Relaxed surfaces of KGaTe2 (I4/mcm)

Miller indices refer to the conventional cell with roughly a = 8.6 Å, c = 6.9 Å. A slab's termination, or an adsorbate's site, needn't be the most stable one. Unless it was free, the lattice is the bulk crystal's, which may come from another functional.

A (110) slab (6 Ga, 6 K and 12 Te atoms), relaxed in r2SCAN+rVV10 with the first 11 atoms held:
24
Lattice="6.9505 0 0 3.4753 6.0199 0 0 0 32.6134" pbc="T T F"
Te 6.951 3.01 12.793
K 1.738 0 13.8
K 5.213 0 13.8
Te 3.475 3.01 14.806
Te 6.951 1.006 16.81
Ga 1.738 3.01 16.81
Ga 5.213 3.01 16.81
Te 6.951 5.013 16.81
Te 3.475 3.01 18.813
K 1.738 0 19.82
K 5.213 0 19.82
K 1.738 0 8.13
K 5.213 0 8.13
Te 6.951 3.01 8.519
Te 3.475 0.986 10.802
Ga 5.24 3.01 10.776
Ga 8.661 3.01 10.776
Te 3.475 5.034 10.802
Te 6.951 3.01 20.687
Ga 5.215 3.01 22.738
Ga 8.686 3.01 22.738
Te 3.475 1.022 22.804
Te 3.475 4.998 22.804
Te 6.951 3.01 24.669

A (301) slab (8 Ga, 8 K and 16 Te atoms), relaxed in r2SCAN+rVV10:
32
Lattice="8.5135 0 0 4.2567 11.2613 0 0 0 26.065" pbc="T T F"
Te 5.7 0.55 7.777
K 4.121 9.077 8.35
Te 9.71 7.398 8.873
Te 2.826 3.796 9.001
Ga 8.998 9.747 8.973
Ga 4.216 1.688 9.685
K 8.507 1.516 9.79
Te 7.059 10.765 10.365
Te 5.691 6.923 10.45
Ga 4.184 4.829 11.015
K 8.539 4.846 11.086
Te 5.664 2.705 11.653
Te 11.371 10.168 11.72
Ga 4.267 8.011 12.377
K 8.535 8.027 12.364
Te 1.436 2.156 13.027
Te 2.821 5.887 13.038
K 4.236 0.017 13.701
Ga 8.504 0.032 13.688
Te 5.656 9.136 14.345
Te 7.106 5.338 14.412
K 4.231 3.197 14.979
Ga 8.586 3.214 15.05
Te 7.08 1.121 15.615
Te 9.968 8.54 15.7
K 4.264 6.527 16.275
Ga 8.554 6.355 16.38
Te 9.944 4.248 17.064
Ga 8.028 9.557 17.092
Te 3.06 0.645 17.192
K 4.392 10.228 17.715
Te 7.07 7.493 18.288
